Relaxed structures from a DFT study of these cases:
- Ir in place of one Mo atom 1.1 Å below the Si-terminated tetragonal MoSi2(112) surface
- Ir in place of one Mo atom 3.1 Å below the Si-terminated tetragonal MoSi2(112) surface
- Ir in place of one Mo atom 5.0 Å below the Si-terminated tetragonal MoSi2(112) surface

They can include metastable forms, forms that only their symmetry keeps from distorting, and reference structures, such as a clean host or a free molecule. Many lattices were held, and may come from another functional. Learned potentials proposed many of the starting structures, and made any amorphous part.

A slab (1 Ir, 19 Mo and 48 Si atoms), relaxed in rev-vdW-DF2 with the first 20 atoms held:
68
Lattice="9.0932 0 0 -4.5466 9.0856 0 0 0 24" pbc="T T F"
Si 2.273 3.452 5.5
Si 6.82 3.452 5.5
Si -2.273 7.995 5.5
Si 2.273 7.995 5.5
Si 0 2.289 6.172
Si 4.546 2.289 6.172
Si 0 6.832 6.172
Si 4.546 6.832 6.172
Mo 2.273 1.168 6.82
Mo 6.82 1.168 6.82
Mo -2.273 5.711 6.82
Mo 2.273 5.711 6.82
Si 0 0.047 7.468
Si 4.546 0.047 7.468
Si 0 4.59 7.468
Si 4.546 4.59 7.468
Si 2.273 3.426 8.141
Si 6.82 3.426 8.141
Si -2.273 7.969 8.141
Si 2.273 7.969 8.141
Mo 0.001 2.293 8.801
Mo 4.546 2.293 8.8
Mo 0.001 6.837 8.8
Mo 4.546 6.837 8.8
Si 2.273 1.166 9.403
Si 6.82 1.162 9.4
Si -2.273 5.706 9.381
Si 2.273 5.707 9.405
Si 0.001 0.007 10.098
Si 4.547 0.008 10.098
Si 0.004 4.548 10.096
Si 4.544 4.548 10.095
Mo 2.273 3.43 10.756
Mo 6.82 3.427 10.753
Mo -2.273 7.961 10.762
Mo 2.273 7.967 10.759
Si 0 2.307 11.428
Si 4.547 2.307 11.428
Si 0.003 6.848 11.43
Si 4.544 6.847 11.431
Si -2.272 5.68 11.979
Si 6.82 1.134 12.077
Si 2.274 1.153 12.072
Si 2.274 5.684 12.096
Mo 0.003 0.014 12.713
Mo 4.543 0.014 12.714
Mo -0.01 4.559 12.735
Mo 4.556 4.56 12.733
Si 2.274 3.411 13.326
Si 6.819 3.381 13.326
Si 2.275 7.963 13.342
Si -2.275 8.001 13.354
Si -0.019 2.279 14.178
Si 4.565 2.279 14.179
Si 0.023 6.836 14.173
Si 4.524 6.838 14.178
Ir -2.275 5.699 14.445
Mo 2.274 1.131 14.628
Mo 6.819 1.112 14.641
Mo 2.272 5.643 14.669
Si -0.072 4.57 15.34
Si 4.606 4.567 15.336
Si -4.501 9.053 15.318
Si -0.059 9.053 15.318
Si 2.244 3.318 15.821
Si 6.809 3.389 15.936
Si 2.233 7.909 15.868
Si -2.302 7.811 16.035

A slab (1 Ir, 19 Mo and 48 Si atoms), relaxed in rev-vdW-DF2 with the first 20 atoms held:
68
Lattice="9.0932 0 0 -4.5466 9.0856 0 0 0 24" pbc="T T F"
Si 2.273 3.452 5.5
Si 6.82 3.452 5.5
Si -2.273 7.995 5.5
Si 2.273 7.995 5.5
Si 0 2.289 6.172
Si 4.546 2.289 6.172
Si 0 6.832 6.172
Si 4.546 6.832 6.172
Mo 2.273 1.168 6.82
Mo 6.82 1.168 6.82
Mo -2.273 5.711 6.82
Mo 2.273 5.711 6.82
Si 0 0.047 7.468
Si 4.546 0.047 7.468
Si 0 4.59 7.468
Si 4.546 4.59 7.468
Si 2.273 3.426 8.141
Si 6.82 3.426 8.141
Si -2.273 7.969 8.141
Si 2.273 7.969 8.141
Mo 0.001 2.294 8.8
Mo 4.546 2.294 8.8
Mo 0.001 6.838 8.799
Mo 4.546 6.838 8.8
Si 2.273 1.166 9.403
Si 6.82 1.162 9.401
Si -2.273 5.706 9.381
Si 2.273 5.708 9.405
Si 0.001 0.008 10.097
Si 4.546 0.008 10.097
Si 0.003 4.548 10.095
Si 4.543 4.548 10.095
Mo 2.273 3.43 10.756
Mo 6.82 3.427 10.753
Mo -2.273 7.961 10.762
Mo 2.273 7.967 10.759
Si -0.001 2.307 11.428
Si 4.546 2.308 11.428
Si 0.002 6.848 11.431
Si 4.544 6.848 11.43
Si -2.273 5.681 11.979
Si 6.82 1.134 12.076
Si 2.273 1.153 12.071
Si 2.273 5.684 12.095
Mo 0.002 0.013 12.712
Mo 4.543 0.015 12.713
Mo -0.01 4.558 12.734
Mo 4.556 4.56 12.732
Si 2.272 3.411 13.325
Si 6.819 3.381 13.326
Si 2.273 7.96 13.341
Si -2.273 8 13.357
Si -0.017 2.277 14.178
Si 4.566 2.281 14.182
Si 0.022 6.838 14.181
Si 4.527 6.837 14.176
Ir -2.273 5.699 14.445
Mo 2.273 1.132 14.627
Mo 6.818 1.11 14.64
Mo 2.273 5.642 14.67
Si -0.064 4.567 15.339
Si 4.616 4.566 15.336
Si -4.489 9.052 15.318
Si -0.052 9.055 15.319
Si 2.284 3.318 15.822
Si 6.835 3.382 15.939
Si 2.292 7.908 15.865
Si -2.258 7.81 16.045

A slab (1 Ir, 19 Mo and 48 Si atoms), relaxed in rev-vdW-DF2 with the first 20 atoms held:
68
Lattice="9.0932 0 0 -4.5466 9.0856 0 0 0 24" pbc="T T F"
Si 2.273 3.452 5.5
Si 6.82 3.452 5.5
Si -2.273 7.995 5.5
Si 2.273 7.995 5.5
Si 0 2.289 6.172
Si 4.546 2.289 6.172
Si 0 6.832 6.172
Si 4.546 6.832 6.172
Mo 2.273 1.168 6.82
Mo 6.82 1.168 6.82
Mo -2.273 5.711 6.82
Mo 2.273 5.711 6.82
Si 0 0.047 7.468
Si 4.546 0.047 7.468
Si 0 4.59 7.468
Si 4.546 4.59 7.468
Si 2.273 3.426 8.141
Si 6.82 3.426 8.141
Si -2.273 7.969 8.141
Si 2.273 7.969 8.141
Mo 0 2.292 8.814
Mo 4.547 2.294 8.807
Mo 0 6.84 8.817
Mo 4.547 6.837 8.814
Si 2.274 1.165 9.403
Si 6.82 1.165 9.403
Si -2.272 5.707 9.405
Si 2.273 5.707 9.405
Si 0 0.005 10.043
Si 4.547 0.003 10.097
Si 4.547 4.542 10.099
Si 0 4.557 10.099
Mo 2.27 3.418 10.763
Mo 6.823 3.418 10.763
Mo -2.298 7.978 10.775
Mo 2.297 7.978 10.775
Si 0 2.327 11.426
Si 4.547 2.314 11.432
Si 0.001 6.839 11.434
Si 4.548 6.816 11.424
Si 2.306 1.155 12.058
Si 6.791 1.154 12.059
Si -2.28 5.679 12.094
Si 2.281 5.678 12.093
Ir 0.004 0.002 12.632
Mo 4.546 0.005 12.704
Mo 0.001 4.544 12.714
Mo 4.547 4.566 12.722
Si 2.253 3.404 13.345
Si 6.836 3.403 13.343
Si -2.234 7.917 13.347
Si 2.237 7.916 13.345
Si 4.545 2.277 14.18
Si -0.005 6.834 14.223
Si -0.001 2.397 14.352
Si 4.543 6.763 14.361
Mo 2.232 1.1 14.585
Mo 6.855 1.1 14.587
Mo -2.274 5.649 14.642
Mo 2.274 5.652 14.643
Si 4.524 9.074 15.203
Si 4.524 0.024 15.309
Si 4.542 4.49 15.334
Si 0.001 4.587 15.355
Si 2.281 3.315 15.888
Si 6.793 3.318 15.881
Si -2.4 7.89 15.875
Si 2.174 7.895 15.879

A slab (1 Ir, 19 Mo and 48 Si atoms), relaxed in rev-vdW-DF2 with the first 20 atoms held:
68
Lattice="9.0932 0 0 -4.5466 9.0856 0 0 0 24" pbc="T T F"
Si 2.273 3.452 5.5
Si 6.82 3.452 5.5
Si -2.273 7.995 5.5
Si 2.273 7.995 5.5
Si 0 2.289 6.172
Si 4.546 2.289 6.172
Si 0 6.832 6.172
Si 4.546 6.832 6.172
Mo 2.273 1.168 6.82
Mo 6.82 1.168 6.82
Mo -2.273 5.711 6.82
Mo 2.273 5.711 6.82
Si 0 0.047 7.468
Si 4.546 0.047 7.468
Si 0 4.59 7.468
Si 4.546 4.59 7.468
Si 2.273 3.426 8.141
Si 6.82 3.426 8.141
Si -2.273 7.969 8.141
Si 2.273 7.969 8.141
Mo -0.004 2.284 8.819
Mo 4.551 2.285 8.819
Mo 0.03 6.849 8.838
Mo 4.516 6.848 8.838
Si 2.273 1.174 9.399
Si 6.82 1.197 9.389
Si -2.273 5.704 9.408
Si 2.273 5.661 9.382
Si 0.044 0.019 10.09
Si 4.502 0.02 10.09
Si 0.001 4.545 10.105
Si 4.545 4.545 10.105
Mo 2.272 3.428 10.754
Mo 6.819 3.41 10.756
Mo -2.275 7.959 10.751
Ir 2.27 7.966 10.755
Si -0.001 2.295 11.449
Si 4.549 2.295 11.449
Si -0.041 6.821 11.468
Si 4.589 6.821 11.468
Si 2.274 1.126 12.084
Si 6.821 1.168 12.114
Si 2.272 5.647 12.111
Si -2.273 5.66 12.101
Mo 0.006 4.547 12.702
Mo 4.541 4.548 12.703
Mo 0.033 9.063 12.675
Mo 4.512 9.062 12.676
Si 2.27 3.384 13.347
Si -2.274 7.933 13.337
Si 6.817 3.404 13.35
Si 2.269 7.934 13.422
Si -0.005 2.292 14.246
Si 4.538 2.292 14.247
Si 4.536 6.824 14.249
Si -0.004 6.827 14.253
Mo 2.269 1.092 14.623
Mo 6.815 1.102 14.634
Mo -2.276 5.641 14.649
Mo 2.269 5.649 14.635
Si -0.015 4.531 15.315
Si 4.522 4.53 15.316
Si -0.017 9.072 15.292
Si 4.512 9.072 15.292
Si 2.2 3.324 15.87
Si 6.747 3.326 15.87
Si -2.383 7.878 15.862
Si 2.169 7.873 15.949
